Relaxed surfaces of ReAu5Sb6Bi6 (P-3)

Miller indices refer to the conventional cell with roughly a = 9.6 Å, c = 11.9 Å. A slab's termination, or an adsorbate's site, needn't be the most stable one. Unless it was free, the lattice is the bulk crystal's, which may come from another functional.

A (10-12) slab (30 Au, 36 Bi, 6 Re and 36 Sb atoms), relaxed in r2SCAN with the first 42 atoms held:
108
Lattice="9.5634 0 0 0 20.4508 0 0 0 28.7653" pbc="T T F"
Bi 5.95 9.159 11.675
Au 9.515 11.551 11.69
Re 4.782 11.629 11.759
Bi 3.693 14.098 11.791
Bi 7.303 15.357 12.117
Sb 4.782 5.126 12.192
Au 2.391 3.68 12.549
Au 7.173 3.68 12.549
Sb 8.334 6.221 12.503
Sb 6.011 1.139 12.596
Sb 0 2.234 12.906
Bi 7.042 12.455 12.981
Bi 1.088 13.713 13.308
Re 0 16.182 13.339
Au 4.83 16.26 13.408
Bi 8.395 18.652 13.424
Sb 0 9.69 13.788
Sb 2.387 19.955 13.78
Au 7.217 8.191 14.123
Au 2.395 8.259 14.074
Bi 3.61 10.928 14.086
Bi 1.106 5.641 14.222
Sb 4.782 6.823 14.535
Bi 2.274 17.101 14.547
Sb 3.616 2.873 14.927
Au 0 0.326 14.978
Au 4.782 0.326 14.978
Sb 5.947 18.23 15.028
Bi 7.289 4.002 15.409
Sb 4.782 14.28 15.42
Bi 8.458 15.462 15.734
Au 2.347 12.912 15.832
Bi 5.953 10.175 15.869
Au 7.168 12.844 15.881
Sb 7.177 1.148 16.176
Sb 0 11.413 16.167
Bi 1.168 2.451 16.532
Au 4.733 4.843 16.548
Re 0 4.921 16.616
Bi 8.475 7.39 16.648
Bi 2.522 8.648 16.975
Sb 0 18.868 17.049
Bi 2.071 2.02 7.355
Sb 0.814 7.096 7.477
Sb 8.945 10.832 7.619
Sb 4.227 8.219 7.798
Sb 2.708 12.262 7.792
Au 1.837 9.603 7.867
Bi 3.667 4.795 8.144
Sb 7.596 6.89 8.153
Au 6.547 9.498 8.181
Bi 3.53 20.024 8.28
Bi 6.885 0.693 8.434
Re 4.6 2.201 8.602
Sb 4.278 15.825 9.008
Au 9.319 2.451 9.055
Bi 5.412 11.94 9.08
Au 1.884 14.443 9.322
Au 6.662 14.494 9.301
Bi 7.665 17.252 9.359
Bi 6.749 3.707 9.476
Sb 9.055 13.147 9.477
Sb 1.345 4.468 10.018
Au 4.599 6.888 10.132
Au 0.031 6.891 10.153
Sb 8.565 9.433 10.198
Bi 2.47 10.816 10.602
Sb 9.508 0.282 10.722
Bi 0.859 16.797 10.777
Bi 3.629 1.624 11.001
Au 2.396 19.439 10.978
Au 6.983 19.517 10.989
Sb 4.662 17.879 11.129
Sb 2.337 7.891 11.313
Au 6.969 17.393 17.379
Au 2.356 17.587 17.425
Sb 1.327 14.907 17.474
Sb 3.889 19.949 17.602
Bi 2.281 5.658 17.78
Sb 4.465 15.857 17.836
Bi 5.695 7.14 18.144
Au 0.171 9.684 18.239
Re 4.857 9.766 18.363
Bi 3.143 11.885 18.532
Sb 6.366 12.048 18.48
Sb 5.04 3.272 18.821
Au 7.362 1.842 18.871
Au 2.753 1.602 19.012
Sb 0.187 0.461 19.155
Bi 8.789 4.35 19.182
Re 4.797 18.106 19.236
Au 4.956 13.992 19.782
Au 7.747 14.226 20.023
Sb 7.216 16.896 20.035
Sb 0.834 13.965 20.146
Sb 8.807 11.438 20.153
Au 7.702 6.708 20.304
Au 2.802 6.674 20.436
Bi 2.134 17.412 20.387
Sb 0.445 8.137 20.471
Au 9.075 18.749 20.533
Bi 6.438 20.053 20.455
Bi 1.963 3.885 20.574
Bi 6.447 9.29 20.662
Sb 5.26 5.477 20.818
Bi 3.45 9.392 20.896
Bi 3.436 20.087 21.059
Bi 4.663 16.141 21.572

A (10-12) slab (30 Au, 36 Bi, 6 Re and 36 Sb atoms), relaxed in r2SCAN with the first 42 atoms held:
108
Lattice="9.5634 0 0 0 20.4508 0 0 0 28.7118" pbc="T T F"
Bi 7.056 3.358 11.737
Sb 0 13.531 11.726
Sb 8.398 9.581 12.117
Sb 1.166 4.487 12.219
Au 0 7.034 12.168
Au 4.782 7.034 12.168
Sb 0 0.538 12.61
Bi 2.508 10.71 12.599
Bi 3.676 1.719 12.924
Au 7.128 19.62 13.022
Bi 1.172 16.883 13.06
Au 2.386 19.552 13.072
Sb 2.395 7.856 13.366
Sb 4.782 18.121 13.357
Bi 5.95 9.159 13.722
Au 9.515 11.551 13.738
Re 4.782 11.629 13.807
Bi 3.693 14.098 13.838
Sb 4.782 5.126 14.24
Bi 7.303 15.357 14.165
Sb 6.011 1.139 14.643
Au 2.391 3.68 14.597
Au 7.173 3.68 14.597
Sb 8.334 6.221 14.55
Sb 0 2.234 14.954
Bi 7.042 12.455 15.028
Bi 1.088 13.713 15.355
Re 0 16.182 15.387
Au 4.83 16.26 15.456
Bi 8.395 18.652 15.471
Sb 0 9.69 15.836
Sb 2.387 19.955 15.827
Au 2.395 8.259 16.122
Bi 3.61 10.928 16.134
Au 7.217 8.191 16.171
Bi 1.106 5.641 16.269
Sb 4.782 6.823 16.583
Bi 2.274 17.101 16.594
Au 0 0.326 17.025
Au 4.782 0.326 17.025
Sb 3.616 2.873 16.975
Sb 5.947 18.23 17.076
Sb 4.68 16.492 7.012
Bi 7.041 18.53 7.238
Sb 5.599 11.712 7.815
Sb 4.293 6.486 7.94
Bi 5.926 2.624 8.05
Au 5.798 14.35 8.052
Sb 9.192 3.93 8.411
Bi 7.737 7.985 8.369
Au 0.857 13.806 8.412
Au 6.748 5.279 8.45
Au 1.784 5.497 8.505
Sb 8.283 15.533 8.599
Bi 1.988 16.362 8.656
Re 9.296 18.038 8.845
Bi 8.522 0.322 8.851
Bi 2.526 1.824 9.055
Au 4.783 18.198 9.094
Sb 3.34 12.626 9.347
Sb 9.409 11.552 9.507
Sb 0.843 7.745 9.64
Au 2.155 10.128 9.778
Au 6.888 10.299 9.808
Sb 4.506 8.67 9.912
Bi 1.986 19.329 9.989
Re 4.785 2.328 10.465
Bi 5.911 20.36 10.475
Bi 3.727 4.845 10.634
Au 0.049 2.464 10.679
Sb 7.192 6.315 11.038
Sb 4.818 16.255 11.059
Au 7.243 14.951 11.221
Bi 5.718 12.434 11.349
Au 2.449 14.873 11.284
Bi 8.358 17.621 11.283
Bi 7.283 4.083 17.514
Sb 5.027 14.497 17.627
Bi 6.065 10.28 17.748
Au 2.637 13.11 17.944
Sb 0.17 11.735 18.032
Au 7.272 12.951 18.022
Bi 8.774 15.59 17.983
Sb 7.189 1.1 18.076
Bi 1.068 2.535 18.444
Au 4.745 4.951 18.551
Bi 8.568 7.498 18.702
Re 9.445 4.941 18.941
Bi 2.924 8.345 19.21
Au 7.766 17.957 19.367
Sb 0.532 19.295 19.35
Sb 1.826 15.289 19.454
Au 2.866 17.863 19.459
Sb 5.334 16.678 19.605
Sb 4.089 20.329 19.68
Au 0.49 9.723 19.899
Bi 2.304 5.255 20.239
Re 5.193 9.66 20.184
Bi 5.985 7.05 20.448
Bi 2.979 11.269 20.42
Au 7.911 2.612 20.534
Au 3.118 2.214 20.622
Sb 6.332 12.063 20.579
Bi 6.878 20.343 20.834
Sb 5.343 3.659 20.882
Sb 0.662 1.158 21.203
Bi 8.588 5.216 21.462
Bi 7.719 9.687 21.571

A (10-11) slab (20 Au, 24 Bi, 4 Re and 24 Sb atoms), relaxed in r2SCAN with the first 36 atoms held:
72
Lattice="9.5634 0 0 4.7817 14.5757 0 0 0 26.6053" pbc="T T F"
Bi 8.392 0.286 10.598
Bi 3.676 5.11 10.641
Sb 9.563 3.892 10.739
Sb 4.782 8.761 10.746
Sb 8.334 9.897 10.674
Sb 9.563 13.596 10.73
Au 7.217 12.294 11.545
Au 11.959 12.342 11.476
Au 7.128 2.739 11.583
Au 7.173 7.517 11.564
Au 11.954 7.517 11.564
Au 2.386 2.691 11.652
Sb 4.782 1.437 12.399
Sb 9.563 6.273 12.383
Sb 4.782 11.141 12.39
Bi 1.172 0.171 12.53
Sb 6.011 5.136 12.455
Bi 10.669 9.923 12.488
Sb 2.387 3.989 14.116
Sb 3.616 7.548 14.075
Bi 12.085 13.676 14.081
Bi 8.395 2.642 14.214
Bi 7.289 8.773 14.153
Bi 8.475 12.38 14.192
Au 4.733 9.945 14.947
Re 9.563 0.285 14.958
Au 4.83 0.382 14.997
Au 4.782 5.164 14.972
Au 9.563 5.164 14.972
Re 9.563 10.042 14.985
Bi 10.732 7.685 15.729
Bi 2.274 1.554 15.79
Sb 7.177 6.338 15.828
Bi 5.87 12.523 15.751
Sb 5.947 2.779 15.868
Bi 11.823 11.227 15.862
Bi 12.508 13.927 6.936
Bi 2.892 4.238 7.062
Sb 9.081 12.574 7.279
Bi 9.029 2.858 7.387
Bi 4.182 7.712 7.398
Sb 7.603 9.273 7.856
Au 5.261 0.313 8.281
Re 0.173 0.454 8.372
Re 4.982 5.312 8.368
Au 10.1 5.362 8.36
Au 5.144 10.243 8.419
Au 10.093 10.274 8.356
Bi 6.221 2.94 8.695
Bi 6.421 12.774 8.668
Bi 2.589 1.661 8.821
Bi 7.419 6.422 8.784
Sb 12.382 11.586 8.793
Sb 11.19 7.799 8.874
Bi 8.832 0.733 17.604
Sb 3.94 5.585 17.626
Sb 5.124 9.291 17.627
Bi 8.815 10.475 17.634
Sb 9.954 14.104 17.618
Sb 9.936 4.502 17.675
Au 7.532 8.025 18.149
Au 2.741 3.214 18.206
Au 7.614 3.271 18.19
Au 2.798 8.01 18.233
Au 12.348 12.868 18.262
Au 7.553 13.039 18.252
Sb 5.202 2.171 18.85
Sb 5.194 11.84 19.039
Sb 9.93 7.037 19.114
Sb 1.789 0.841 19.208
Bi 6.45 5.638 19.181
Bi 11.37 10.396 19.352

A (10-10) slab (20 Au, 24 Bi, 4 Re and 24 Sb atoms), relaxed in r2SCAN with the first 36 atoms held:
72
Lattice="9.5634 0 0 0 11.9941 0 0 0 31.6019" pbc="T T F"
Bi 7.289 2.505 12.008
Au 4.733 3.921 11.995
Re 0 4.022 11.972
Bi 2.26 5.496 12.02
Sb 0 8.542 11.972
Sb 0 11.435 11.972
Sb 3.616 1.453 12.64
Sb 6.011 10.541 12.677
Au 7.128 8.074 13.322
Au 2.386 8.074 13.406
Bi 1.168 2.505 13.924
Bi 8.392 5.496 13.905
Au 0 0 14.733
Au 4.782 0 14.733
Sb 4.782 4.529 14.733
Sb 4.782 7.465 14.733
Sb 2.387 10.541 14.696
Sb 7.177 1.453 14.77
Bi 8.395 9.489 15.542
Bi 1.172 6.498 15.56
Au 2.435 3.921 16.144
Au 7.177 3.921 16.06
Sb 3.552 1.453 16.789
Sb 5.947 10.541 16.825
Bi 7.303 6.498 17.445
Sb 0 0.559 17.494
Sb 0 3.452 17.494
Re 0 7.972 17.494
Au 4.83 8.074 17.471
Bi 2.274 9.489 17.457
Bi 5.887 2.505 18.267
Bi 3.693 5.496 18.273
Au 2.391 0 18.874
Au 7.173 0 18.874
Bi 1.088 6.498 19.475
Bi 8.458 9.489 19.481
Bi 4.13 10.054 7.445
Bi 5.817 5.912 7.588
Sb 8.404 1.168 8.462
Au 6.988 3.456 8.51
Sb 1.342 10.577 8.529
Bi 2.642 6.563 9.024
Re 5.002 7.983 9.017
Bi 7.258 9.389 9.219
Sb 4.758 0.448 9.349
Sb 4.31 3.415 9.319
Au 0.335 8.195 9.295
Bi 8.681 5.509 9.811
Bi 1.087 2.418 10.04
Au 7.199 11.95 10.618
Au 2.412 11.888 10.704
Bi 6.046 6.45 11.123
Bi 3.754 9.334 11.169
Bi 2.447 2.595 20.137
Au 9.3 4.067 20.127
Sb 4.859 11.331 20.213
Sb 4.635 8.508 20.28
Bi 6.796 5.698 20.396
Re 4.857 3.803 20.552
Sb 7.287 2.27 20.974
Sb 1.262 10.833 21.098
Au 2.154 8.206 21.482
Au 6.996 8.295 21.697
Au 8.469 0.002 22.275
Bi 3.549 5.533 22.339
Sb 9.119 4.843 22.739
Au 3.612 11.769 22.665
Au 1.777 3.368 22.9
Sb 9.406 7.718 22.862
Sb 6.194 10.659 22.891
Bi 4.542 2.558 23.059
Sb 1.247 0.786 23.502

A (20-21) slab (30 Au, 36 Bi, 6 Re and 36 Sb atoms), relaxed in r2SCAN with the first 41 atoms held:
108
Lattice="9.5634 0 0 4.7817 25.3776 0 0 0 27.8127" pbc="T T F"
Sb 11.958 24.036 11.736
Bi 12.085 16.595 11.997
Bi 8.392 2.762 12.238
Sb 9.563 9.007 12.349
Au 7.128 5.389 12.528
Bi 8.475 15.377 12.452
Re 4.782 17.972 12.524
Au 9.612 18.075 12.535
Au 2.386 5.362 12.607
Sb 4.782 1.578 12.705
Sb 6.011 7.932 12.724
Sb 10.729 20.619 12.731
Bi 7.056 19.418 12.985
Bi 7.289 11.891 13.383
Sb 3.616 10.69 13.637
Sb 8.334 23.377 13.644
Sb 4.782 4.354 13.663
Au 2.435 0.542 13.84
Au 7.177 0.57 13.761
Au 4.733 13.234 13.833
Re 9.563 13.337 13.844
Bi 5.87 15.932 13.916
Sb 4.782 22.302 14.019
Bi 1.172 3.17 14.13
Bi 11.823 14.714 14.371
Sb 2.387 7.273 14.632
Bi 3.676 18.757 14.898
Sb 4.782 25.037 14.963
Bi 8.395 6.002 15.089
Au 4.782 8.634 15.141
Au 9.563 8.634 15.141
Au 7.173 21.323 15.141
Au 11.954 21.323 15.141
Bi 10.732 11.266 15.194
Sb 9.563 17.61 15.319
Bi 10.669 23.889 15.385
Sb 7.177 9.995 15.65
Bi 7.303 2.554 15.912
Bi 8.392 14.099 16.152
Sb 9.563 20.345 16.264
Bi 3.693 1.336 16.367
Bi 5.036 9.498 7.363
Bi 2.935 5.31 7.718
Bi 8.799 3.973 8.249
Sb 2.337 8.501 8.549
Re 4.739 7.034 8.68
Au 10.053 6.478 8.769
Bi 7.353 7.946 8.752
Sb 9.433 15.212 9.163
Bi 7.521 0.449 9.321
Sb 8.212 11.73 9.51
Bi 6.095 4.781 9.667
Sb 8.876 24.814 9.68
Sb 9.519 18.028 9.814
Au 5.045 2.019 10.009
Re 9.556 2.119 10.002
Bi 2.399 3.393 10.18
Sb 4.767 10.665 10.151
Au 7.106 14.13 10.202
Au 11.795 14.408 10.212
Bi 5.451 16.553 10.22
Au 7.014 18.823 10.201
Sb 7.228 21.558 10.568
Bi 6.19 25.349 10.927
Bi 3.723 7.261 11.116
Sb 4.626 13.422 11.064
Au 2.395 9.787 11.226
Au 7.186 9.869 11.217
Bi 13.288 20.172 11.281
Au 4.914 22.802 11.349
Au 9.607 22.752 11.321
Bi 10.437 12.273 11.422
Sb 9.551 6.246 11.5
Au 7.216 16.73 16.342
Re 9.512 3.897 16.428
Au 4.841 3.986 16.371
Au 11.945 16.703 16.464
Sb 5.799 6.545 16.56
Sb 4.856 13.14 16.633
Sb 6.171 19.25 16.609
Bi 2.269 5.252 16.901
Sb 4.862 15.907 17.421
Bi 7.119 23.075 17.517
Sb 3.813 9.709 17.612
Au 7.229 12.017 17.591
Au 2.515 12.166 17.609
Au 14.121 24.385 17.583
Sb 12.791 22.01 17.702
Bi 1.009 1.762 17.801
Sb 9.786 8.738 17.915
Re 9.473 24.592 17.925
Bi 10.755 14.657 18.124
Bi 7.037 0.519 18.313
Bi 8.615 5.106 18.708
Au 2.552 7.592 18.737
Au 7.462 7.747 18.734
Au 4.21 19.679 18.671
Sb 9.677 11.495 18.782
Sb 11.629 18.159 18.824
Au 9.377 19.582 18.83
Sb 5.484 3.765 19.021
Sb 6.824 20.49 19.17
Bi 10.277 22.418 19.248
Bi 6.126 10.156 19.358
Sb 5.066 6.677 19.45
Au 2.87 3.363 19.67
Bi 3.559 0.648 19.812
Sb 1.559 5.596 20.288
